Relaxed surfaces of Lu3Al (P63/mmc)

Miller indices refer to the conventional cell with roughly a = 6.6 Å, c = 5.2 Å. A slab's termination, or an adsorbate's site, needn't be the most stable one. Unless it was free, the lattice is the bulk crystal's, which may come from another functional.

A (10-10) slab (4 Al and 12 Lu atoms, net moment 1.6 μB), relaxed in r2SCAN:
16
Lattice="5.2583 0 0 0 6.5785 0 0 0 24.8573" pbc="T T F"
Lu 3.944 3.289 7.501
Al 3.944 0 7.925
Lu 1.315 1.608 8.57
Lu 1.315 4.971 8.57
Lu 3.944 1.612 10.526
Lu 3.944 4.967 10.526
Al 1.315 0 11.462
Lu 1.315 3.289 11.534
Lu 3.944 0 13.323
Al 3.944 3.289 13.396
Lu 1.315 1.678 14.332
Lu 1.315 4.901 14.332
Lu 3.944 1.682 16.287
Lu 3.944 4.897 16.287
Al 1.315 3.289 16.932
Lu 1.315 0 17.356

A (10-10) slab (4 Al and 12 Lu atoms, net moment 1.5 μB), relaxed in r2SCAN:
16
Lattice="5.2583 0 0 0 6.5785 0 0 0 24.6743" pbc="T T F"
Lu 3.944 1.653 7.655
Lu 3.944 4.926 7.655
Lu 1.315 0 8.6
Al 1.315 3.289 8.615
Lu 3.944 3.289 10.344
Al 3.944 0 10.41
Lu 1.315 1.584 11.353
Lu 1.315 4.995 11.353
Lu 3.944 1.584 13.322
Lu 3.944 4.995 13.322
Al 1.315 0 14.264
Lu 1.315 3.289 14.33
Lu 3.944 0 16.074
Al 3.944 3.289 16.059
Lu 1.315 1.653 17.019
Lu 1.315 4.926 17.019

A (0001) slab (4 Al and 12 Lu atoms, net moment 3.2 μB), relaxed in r2SCAN:
16
Lattice="6.5785 0 0 -3.2893 5.6972 0 0 0 23.1274" pbc="T T F"
Lu 1.674 0.966 7.538
Lu 4.905 0.966 7.538
Lu 3.289 3.765 7.538
Al 0 3.798 7.791
Lu 0 1.946 10.238
Al 3.289 1.899 10.192
Lu -1.604 4.724 10.238
Lu 1.604 4.724 10.238
Lu 1.685 0.973 12.89
Lu 4.894 0.973 12.89
Al 0 3.798 12.936
Lu 3.289 3.752 12.89
Al 3.289 1.899 15.337
Lu 0 1.933 15.59
Lu -1.616 4.731 15.59
Lu 1.616 4.731 15.59

A (20-21) slab (10 Al and 30 Lu atoms, net moment 4.2 μB), relaxed in r2SCAN:
40
Lattice="6.5785 0 0 3.2893 11.9606 0 0 0 25.7298" pbc="T T F"
Lu 6.579 4.619 7.565
Lu 4.89 10.909 7.599
Lu 8.267 10.909 7.599
Lu 3.289 1.827 7.894
Al 3.289 4.93 7.923
Lu 4.913 7.512 8.054
Lu 8.244 7.512 8.054
Al 6.579 1.562 8.25
Lu 1.601 3.54 10.126
Lu 4.978 3.54 10.126
Lu 6.579 9.405 10.126
Al 3.289 9.491 10.097
Al 6.579 6.252 10.509
Lu 1.618 0.264 10.567
Lu 4.961 0.264 10.567
Lu 3.289 6.367 10.587
Lu 5.008 8.175 12.614
Lu 8.149 8.175 12.614
Lu 3.289 2.149 12.727
Al 6.579 2.139 12.655
Lu 3.289 10.917 13.002
Lu 1.57 4.891 13.115
Lu 5.008 4.891 13.115
Al 6.579 10.927 13.075
Lu 3.289 6.7 15.142
Lu 1.671 0.841 15.163
Lu 4.907 0.841 15.163
Al 6.579 6.814 15.22
Al 3.289 3.575 15.633
Lu 6.579 3.661 15.604
Lu 4.978 9.526 15.604
Lu 8.179 9.526 15.604
Al 6.579 11.504 17.479
Lu 1.665 5.554 17.675
Lu 4.913 5.554 17.675
Al 3.289 8.136 17.807
Lu 3.289 11.24 17.836
Lu 1.689 2.157 18.13
Lu 4.89 2.157 18.13
Lu 6.579 8.447 18.165

A (10-11) slab (6 Al and 18 Lu atoms, net moment 4.8 μB), relaxed in r2SCAN:
24
Lattice="6.5785 0 0 3.2893 7.7529 0 0 0 26.2294" pbc="T T F"
Lu 4.899 5.148 7.671
Lu 8.258 5.148 7.671
Lu 3.289 0.102 8.78
Al 3.289 7.431 9.088
Lu 6.579 2.817 9.309
Al 3.289 3.157 9.616
Lu 4.937 5.464 10.879
Lu 8.22 5.464 10.879
Lu 1.599 0.993 11.453
Lu 4.98 0.993 11.453
Al 6.579 3.436 12.778
Lu 3.289 3.476 12.782
Lu 6.579 6.603 13.447
Al 3.289 6.643 13.451
Lu 1.599 1.333 14.776
Lu 4.98 1.333 14.776
Lu 4.931 4.615 15.351
Lu 8.226 4.615 15.351
Al 6.579 6.922 16.613
Lu 3.289 7.262 16.921
Al 6.579 2.648 17.141
Lu 3.289 2.224 17.45
Lu 4.969 4.931 18.559
Lu 8.188 4.931 18.559

A (30-31) slab (12 Al and 36 Lu atoms, net moment 5.4 μB), relaxed in r2SCAN:
48
Lattice="6.5785 0 0 3.2893 16.7721 0 0 0 25.0638" pbc="T T F"
Lu 6.579 0.374 7.623
Lu 1.641 3.256 7.722
Lu 4.937 3.256 7.722
Al 3.289 0.713 7.925
Lu 6.579 14.408 8.368
Lu 4.883 11.553 8.472
Lu 8.275 11.553 8.472
Al 3.289 14.209 8.773
Lu 1.677 8.259 9.273
Lu 4.902 8.259 9.273
Lu 6.579 5.44 9.435
Al 3.289 5.453 9.426
Al 6.579 2.372 10.281
Lu 3.289 2.511 10.343
Lu 4.894 16.405 10.309
Lu 8.263 16.405 10.309
Lu 6.579 10.388 11.129
Al 3.289 10.469 11.104
Lu 4.902 13.248 11.279
Lu 8.255 13.248 11.279
Lu 3.289 7.375 11.903
Lu 1.558 4.607 12.046
Lu 5.02 4.607 12.046
Al 6.579 7.374 11.98
Lu 1.558 1.414 13.018
Lu 5.02 1.414 13.018
Al 3.289 15.418 13.084
Lu 6.579 15.418 13.161
Lu 4.965 9.545 13.785
Lu 8.192 9.545 13.785
Lu 3.289 12.405 13.935
Al 6.579 12.324 13.959
Lu 3.289 3.51 14.721
Al 6.579 3.649 14.783
Lu 1.605 6.388 14.755
Lu 4.974 6.388 14.755
Al 3.289 0.568 15.638
Lu 6.579 0.581 15.629
Lu 4.966 14.534 15.79
Lu 8.191 14.534 15.79
Al 6.579 8.583 16.291
Lu 4.985 11.24 16.592
Lu 8.172 11.24 16.592
Lu 3.289 8.385 16.696
Al 3.289 5.307 17.139
Lu 1.641 2.765 17.342
Lu 4.937 2.765 17.342
Lu 6.579 5.647 17.441

A (11-21) slab (8 Al and 24 Lu atoms, net moment 2.6 μB), relaxed in r2SCAN:
32
Lattice="8.4218 0 0 0.7137 8.3915 0 0 0 25.0897" pbc="T T F"
Lu 1.102 1.74 7.586
Lu 5.538 7.007 7.635
Lu 2.425 5.01 7.842
Al 6.648 1.058 7.984
Lu 7.186 3.981 8.765
Lu 4.101 2.375 8.934
Lu 8.644 6.986 8.961
Al 3.165 7.994 9.225
Lu 4.436 5.33 10.411
Lu 8.282 1.374 10.512
Al 1.543 3.936 10.494
Lu 6.016 8.23 10.553
Lu 2.847 1.373 11.789
Al 5.73 2.728 11.824
Lu 7.406 5.385 11.81
Lu 1.914 6.805 11.789
Lu 8.649 2.898 13.301
Lu 3.157 4.318 13.279
Al 4.833 6.975 13.265
Lu 7.716 8.33 13.301
Lu 4.547 1.472 14.537
Al 0.598 5.766 14.595
Lu 2.281 8.329 14.577
Lu 6.127 4.373 14.678
Al 7.398 1.709 15.864
Lu 1.919 2.717 16.128
Lu 6.462 7.328 16.156
Lu 3.377 5.722 16.325
Al 3.201 0.253 17.106
Lu 8.138 4.693 17.248
Lu 5.025 2.696 17.454
Lu 1.04 7.962 17.504

A (11-20) slab (8 Al and 24 Lu atoms, net moment 5 μB), relaxed in r2SCAN with the first 16 atoms held:
32
Lattice="5.2583 0 0 0 11.3944 0 0 0 26.8053" pbc="T T F"
Lu 1.315 4.717 10.909
Lu 3.944 6.677 10.909
Lu 3.944 0.98 11.015
Lu 1.315 10.414 11.015
Al 1.315 1.899 12.607
Lu 3.944 3.737 12.607
Lu 1.315 7.657 12.607
Al 3.944 9.495 12.607
Lu 3.944 0.98 14.199
Lu 1.315 10.414 14.199
Lu 1.315 4.717 14.304
Lu 3.944 6.677 14.304
Lu 1.315 1.96 15.896
Al 3.944 3.798 15.896
Al 1.315 7.596 15.896
Lu 3.944 9.434 15.896
Lu 3.944 1.214 7.592
Lu 1.315 10.18 7.592
Lu 1.315 4.556 7.666
Lu 3.944 6.838 7.666
Lu 1.315 1.856 9.376
Al 3.944 3.822 9.37
Al 1.315 7.572 9.37
Lu 3.944 9.539 9.376
Lu 1.315 4.721 17.468
Lu 3.944 6.673 17.468
Lu 3.944 1.01 17.723
Lu 1.315 10.384 17.723
Al 1.315 2.049 18.916
Al 3.944 9.345 18.916
Lu 3.944 3.915 19.249
Lu 1.315 7.479 19.249

A (10-13) slab (14 Al and 42 Lu atoms, net moment 7.2 μB), relaxed in r2SCAN:
56
Lattice="6.5785 0 0 3.2893 17.8821 0 0 0 26.7056" pbc="T T F"
Lu 4.877 13.975 7.79
Lu 8.28 13.975 7.79
Lu 6.579 3.155 8.136
Al 3.289 2.689 8.406
Lu 6.579 11.125 8.389
Al 3.289 11.226 8.645
Lu 1.651 0.105 8.896
Lu 4.928 0.105 8.896
Lu 1.619 8.403 9.178
Lu 4.96 8.403 9.178
Lu 3.289 5.495 9.774
Al 3.289 15.39 10.037
Lu 6.579 15.485 10.109
Al 6.579 5.606 10.151
Lu 4.874 12.685 10.787
Lu 8.283 12.685 10.787
Lu 1.682 2.889 10.894
Lu 4.897 2.889 10.894
Al 6.579 9.966 11.504
Lu 3.289 10.009 11.552
Al 3.289 0.141 11.766
Lu 6.579 0.051 11.805
Lu 1.616 7.205 12.293
Lu 4.963 7.205 12.293
Lu 4.853 15.278 12.775
Lu 8.305 15.278 12.775
Al 3.289 4.547 13.083
Lu 6.579 4.606 13.173
Lu 6.579 12.47 13.533
Al 3.289 12.528 13.622
Lu 1.726 1.797 13.93
Lu 4.853 1.797 13.93
Lu 4.963 9.87 14.413
Lu 8.194 9.87 14.413
Al 3.289 16.934 14.94
Lu 6.579 17.024 14.901
Lu 3.289 7.066 15.154
Al 6.579 7.109 15.201
Lu 4.897 14.187 15.811
Lu 8.26 14.187 15.811
Lu 1.704 4.391 15.918
Lu 4.874 4.391 15.918
Lu 6.579 1.591 16.597
Al 6.579 11.469 16.554
Al 3.289 1.685 16.668
Lu 3.289 11.581 16.932
Lu 1.619 8.673 17.528
Lu 4.96 8.673 17.528
Lu 4.928 16.97 17.809
Lu 8.229 16.97 17.809
Al 3.289 5.849 18.061
Lu 6.579 5.951 18.317
Al 3.289 14.386 18.3
Lu 6.579 13.92 18.57
Lu 1.701 3.101 18.916
Lu 4.877 3.101 18.916

A (10-12) slab (10 Al and 30 Lu atoms, net moment 3.9 μB), relaxed in r2SCAN:
40
Lattice="6.5785 0 0 0 12.5492 0 0 0 26.4314" pbc="T T F"
Lu 3.289 10.965 7.594
Al 0 10.541 7.92
Lu 1.696 3.859 8.082
Lu 4.883 3.859 8.082
Lu 1.637 8.049 8.726
Lu 4.941 8.049 8.726
Lu 0 0.974 8.859
Al 3.289 1.159 9.254
Al 3.289 5.565 10.153
Lu 0 5.677 10.201
Lu 1.609 11.077 10.367
Lu 4.969 11.077 10.367
Lu 1.684 2.928 11.196
Lu 4.894 2.928 11.196
Al 0 8.431 11.571
Lu 3.289 8.352 11.617
Al 0 0.432 12.36
Lu 3.289 0.479 12.453
Lu 1.719 5.822 12.885
Lu 4.86 5.822 12.885
Lu 1.57 10.368 13.546
Lu 5.008 10.368 13.546
Lu 0 3.162 13.978
Al 3.289 3.209 14.071
Lu 0 7.837 14.815
Al 3.289 7.758 14.86
Lu 1.605 0.713 15.235
Lu 4.973 0.713 15.235
Lu 1.68 5.112 16.065
Lu 4.898 5.112 16.065
Lu 3.289 10.513 16.231
Al 0 10.625 16.278
Al 0 2.481 17.177
Lu 3.289 2.666 17.573
Lu 1.652 8.14 17.705
Lu 4.927 8.14 17.705
Lu 1.593 12.33 18.349
Lu 4.985 12.33 18.349
Al 3.289 5.648 18.511
Lu 0 5.225 18.837

A (21-30) slab (10 Al and 30 Lu atoms, net moment 4.3 μB), relaxed in r2SCAN with the first 16 atoms held:
40
Lattice="5.2583 0 0 0 17.4052 0 0 0 25.2889" pbc="T T F"
Lu 3.944 8.101 10.792
Lu 3.944 16.724 10.862
Lu 1.315 6.176 11.163
Al 1.315 14.919 11.209
Al 3.944 11.189 11.927
Lu 3.944 2.526 11.973
Lu 1.315 0.602 12.343
Lu 1.315 9.384 12.274
Lu 3.944 14.317 12.946
Lu 3.944 5.535 13.015
Lu 1.315 12.392 13.316
Al 1.315 3.73 13.362
Al 3.944 0 14.08
Lu 3.944 8.743 14.126
Lu 1.315 15.6 14.427
Lu 1.315 6.818 14.497
Lu 3.944 7.317 7.733
Al 3.944 16.144 7.907
Lu 1.315 5.258 8.038
Lu 1.315 14.274 7.961
Lu 3.944 2.065 8.529
Lu 3.944 10.544 8.628
Lu 1.315 17.36 8.955
Al 1.315 8.58 9.089
Lu 3.944 13.704 9.813
Al 3.944 4.966 9.859
Lu 1.315 11.753 10.174
Lu 1.315 3.093 10.289
Lu 3.944 11.826 15
Lu 3.944 3.166 15.115
Al 1.315 9.953 15.43
Lu 1.315 1.215 15.476
Al 3.944 6.339 16.2
Lu 3.944 14.964 16.334
Lu 1.315 4.374 16.661
Lu 1.315 12.853 16.76
Lu 3.944 0.645 17.328
Lu 3.944 9.661 17.251
Al 1.315 16.18 17.381
Lu 1.315 7.602 17.556

A (21-31) slab (12 Al and 36 Lu atoms, net moment 5.5 μB), relaxed in r2SCAN with the first 18 atoms held:
48
Lattice="8.4218 0 0 3.9968 11.7431 0 0 0 27.1323" pbc="T T F"
Lu 8.315 2.676 11.541
Lu 10.354 8.475 11.605
Lu 5.347 1.332 11.916
Lu 7.387 7.13 11.98
Al 5.745 4.443 12.591
Lu 7.703 10.328 12.634
Lu 2.86 3.07 12.881
Al 4.818 8.956 12.923
Lu 3.176 6.268 13.534
Lu 1.219 0.323 13.598
Lu 8.63 4.924 13.909
Lu 10.67 10.722 13.973
Lu 6.989 2.177 14.627
Al 9.028 8.034 14.584
Al 4.104 0.804 14.916
Lu 6.144 6.662 14.873
Lu 6.459 9.86 15.527
Lu 4.502 3.915 15.591
Lu 3.774 1.533 7.77
Lu 3.685 5.801 7.789
Lu 0.49 0.147 8.029
Lu 9.582 3.486 8.533
Lu 9.193 7.275 8.779
Al 3.328 8.978 8.817
Al 6.648 1.876 9.099
Lu 9.291 10.835 9.405
Lu 6.847 4.926 9.573
Lu 6.258 9.404 9.661
Lu 4.039 3.594 10.103
Al 2.45 0.846 10.526
Lu 4.41 6.786 10.689
Al 9.952 5.342 11.023
Lu 12.129 11.121 10.956
Lu 1.463 2.537 15.926
Lu 3.494 8.451 15.938
Al 12.356 11.681 16.467
Lu 10.238 5.729 16.577
Al 7.423 4.426 16.883
Lu 9.589 10.341 17.049
Lu 7.721 7.651 17.644
Lu 5.744 1.953 17.693
Lu 2.895 0.349 17.817
Lu 4.775 6.015 18.136
Al 2.986 3.389 18.341
Al 10.612 7.817 18.62
Lu 4.709 9.631 18.632
Lu 8.789 1.874 18.893
Lu 9.078 5.158 19.393

A (11-22) slab (10 Al and 30 Lu atoms, net moment 4 μB), relaxed in r2SCAN:
40
Lattice="8.4218 0 0 0 11.3944 0 0 0 25.5745" pbc="T T F"
Lu 1.264 7.05 7.743
Lu 5.475 10.041 7.743
Lu 4.218 1.985 8.523
Lu 0.007 3.713 8.523
Al 3.948 7.729 8.988
Al 8.159 9.363 8.988
Lu 6.807 6.585 9.408
Lu 2.596 10.507 9.408
Lu 7.165 0.857 9.632
Lu 2.954 4.841 9.632
Al 1.581 1.969 10.678
Al 5.792 3.728 10.678
Lu 1.465 7.698 10.848
Lu 5.676 9.393 10.848
Lu 4.367 1.001 11.623
Lu 0.156 4.696 11.623
Lu 4.584 6.54 11.771
Lu 0.373 10.552 11.771
Lu 7.387 1.958 12.787
Lu 3.176 3.739 12.787
Al 7.387 7.523 12.787
Al 3.176 9.569 12.787
Lu 1.769 6.54 13.803
Lu 5.979 10.552 13.803
Lu 1.985 1.001 13.951
Lu 6.196 4.696 13.951
Lu 4.887 7.698 14.727
Lu 0.676 9.393 14.727
Al 4.771 1.969 14.897
Al 0.56 3.728 14.897
Lu 7.609 0.857 15.942
Lu 3.398 4.841 15.942
Lu 7.967 6.585 16.167
Lu 3.756 10.507 16.167
Al 2.404 7.729 16.587
Al 6.615 9.363 16.587
Lu 2.134 1.985 17.052
Lu 6.345 3.713 17.052
Lu 5.088 7.05 17.832
Lu 0.877 10.041 17.832
